Relaxed point defects in Hg2CdTe3 (Cc)

Each is one defect in a periodic cell, named by the atoms that it adds and removes. Nearby atoms may have rearranged, and its site needn't be the most stable one. Unless it was free, the lattice is the bulk crystal's, which may come from another functional.

One interstitial Br atom (BrCd8Hg16Te24, charge -1), relaxed in r2SCAN+rVV10:
49
Lattice="6.6615 -6.9181 -7.5317 6.6615 6.9181 -7.5317 9.3134 -6.9181 7.5376" pbc="T T T"
Hg 11.929 -1.154 -11.318
Hg 15.932 -3.493 -11.242
Te 10.669 -3.487 -10.413
Te 10.666 1.176 -10.401
Te 14.507 -1.15 -10.252
Hg 10.672 -3.429 -7.59
Hg 10.623 1.148 -7.579
Hg 14.68 -5.765 -7.49
Hg 18.645 -3.459 -7.466
Cd 6.74 -1.158 -7.497
Cd 14.574 -1.151 -7.469
Te 9.203 -5.633 -6.78
Te 9.246 3.366 -6.678
Te 17.354 -5.781 -6.574
Te 13.311 -3.482 -6.558
Te 9.383 -1.154 -6.564
Te 13.297 1.188 -6.603
Br 10.651 -8.01 -4.767
Cd 9.347 -5.809 -3.854
Cd 17.329 -5.731 -3.771
Cd 5.362 1.143 -3.77
Cd 13.3 1.157 -3.797
Hg 17.295 -10.407 -3.713
Hg 13.426 -8.055 -3.657
Hg 5.365 -3.439 -3.739
Hg 13.307 -3.416 -3.72
Hg 9.282 -1.197 -3.727
Te 15.994 -3.446 -2.862
Te 16.098 -8.049 -2.772
Te 8.033 -3.538 -2.843
Te 4.025 -1.143 -2.831
Te 11.97 -1.116 -2.826
Te 7.994 1.114 -2.797
Te 12.05 -10.444 -2.723
Te 12.072 -5.67 -2.692
Hg 15.855 -12.63 -0.065
Hg 8.081 -3.48 -0.017
Hg 15.927 -3.514 -0.036
Cd 12.015 -1.151 -0.014
Cd 3.995 -1.135 -0.003
Hg 11.987 -5.751 0.09
Te 10.617 -8.066 0.928
Te 6.821 -1.189 0.89
Te 14.665 -1.161 0.909
Te 14.649 -10.322 0.97
Te 14.668 -5.817 0.968
Te 10.712 -3.432 0.988
Hg 10.68 -8.079 3.749
Te 9.295 -5.796 4.643

One interstitial Br atom (BrCd8Hg16Te24, charge +1), relaxed in r2SCAN+rVV10:
49
Lattice="6.6615 -6.9181 -7.5317 6.6615 6.9181 -7.5317 9.3134 -6.9181 7.5376" pbc="T T T"
Hg 11.772 -1.102 -11.307
Te 10.734 -3.533 -10.409
Te 14.501 -0.983 -10.358
Te 10.719 1.277 -10.352
Hg 10.671 -3.521 -7.589
Cd 6.69 -1.21 -7.557
Hg 14.462 -5.891 -7.452
Cd 14.58 -1.138 -7.538
Hg 10.535 1.19 -7.51
Hg 18.341 -3.525 -7.313
Te 9.341 -5.821 -6.669
Te 9.354 -1.213 -6.656
Te 17.195 -5.919 -6.612
Te 13.318 -3.478 -6.634
Te 13.249 1.132 -6.57
Te 9.082 3.431 -6.64
Br 11.105 3.393 -4.259
Cd 9.408 -5.811 -3.888
Hg 5.559 -3.486 -3.869
Hg 9.419 -1.192 -3.865
Cd 17.429 -5.693 -3.816
Hg 13.213 -3.505 -3.817
Cd 5.223 0.997 -3.809
Cd 13.632 0.982 -3.781
Hg 13.669 -7.895 -3.722
Hg 8.277 3.424 -3.737
Te 15.894 -3.548 -2.881
Te 12.042 -1.133 -2.855
Te 16.288 -8.045 -2.818
Te 12.007 -5.846 -2.83
Te 8.148 -3.508 -2.835
Te 4.054 -1.333 -2.819
Te 7.871 0.918 -2.786
Te 12.907 -10.409 -2.364
Hg 15.716 -3.511 -0.082
Cd 11.993 -1.199 -0.052
Hg 15.953 -12.688 0.011
Hg 11.937 -5.786 0.002
Hg 7.966 -3.536 0.003
Cd 3.925 -1.273 0.004
Te 14.58 -10.395 0.857
Te 14.601 -5.879 0.917
Te 10.643 -3.474 0.905
Te 14.612 -1.148 0.938
Te 10.564 -8.046 0.965
Te 6.588 -1.291 1.014
Hg 10.724 -3.526 3.73
Hg 10.717 -8.269 3.806
Te 9.578 -5.886 4.722

One interstitial Br atom (BrCd8Hg16Te24, atomic moments summing to 0.7 μB), loosely relaxed in r2SCAN+rVV10:
49
Lattice="6.6615 -6.9181 -7.5317 6.6615 6.9181 -7.5317 9.3134 -6.9181 7.5376" pbc="T T T"
Hg 11.829 -1.069 -11.324
Te 10.755 -3.493 -10.424
Te 14.577 -1.048 -10.415
Te 10.792 1.314 -10.35
Hg 10.626 -3.478 -7.606
Hg 18.238 -3.456 -7.593
Cd 14.64 -1.143 -7.6
Hg 14.48 -5.851 -7.485
Hg 10.574 1.212 -7.498
Te 8.993 3.462 -6.871
Te 9.335 -5.788 -6.664
Te 13.298 -3.438 -6.695
Te 17.217 -5.835 -6.648
Te 9.359 -1.167 -6.629
Te 13.304 1.11 -6.629
Br 11.255 3.242 -4.325
Hg 8.469 3.45 -4.055
Cd 9.404 -5.798 -3.873
Cd 17.522 -5.593 -3.856
Hg 13.152 -3.403 -3.892
Hg 5.719 -3.453 -3.796
Hg 9.393 -1.12 -3.824
Cd 5.279 1.06 -3.837
Cd 13.499 1.154 -3.804
Hg 17.356 -10.402 -3.703
Hg 13.637 -7.858 -3.703
Te 15.867 -3.491 -3.022
Te 16.336 -7.925 -2.838
Te 12.021 -5.757 -2.837
Te 4.14 -1.276 -2.805
Te 12.044 -1.046 -2.848
Te 7.919 1.057 -2.817
Te 8.27 -3.471 -2.733
Te 13.31 -10.276 -2.185
Hg 15.632 -3.483 -0.235
Hg 15.936 -12.591 -0.014
Cd 16.008 -8.136 -0.034
Hg 11.929 -5.757 0.003
Cd 3.943 -1.233 0.022
Cd 12.006 -1.148 -0.04
Hg 8.012 -3.497 0.112
Te 14.61 -5.852 0.882
Te 14.639 -1.11 0.907
Te 14.61 -10.346 0.999
Te 10.586 -8.025 0.978
Te 10.697 -3.427 0.97
Te 6.606 -1.232 1.02
Hg 10.809 -8.213 3.852
Te 9.524 -5.874 4.687
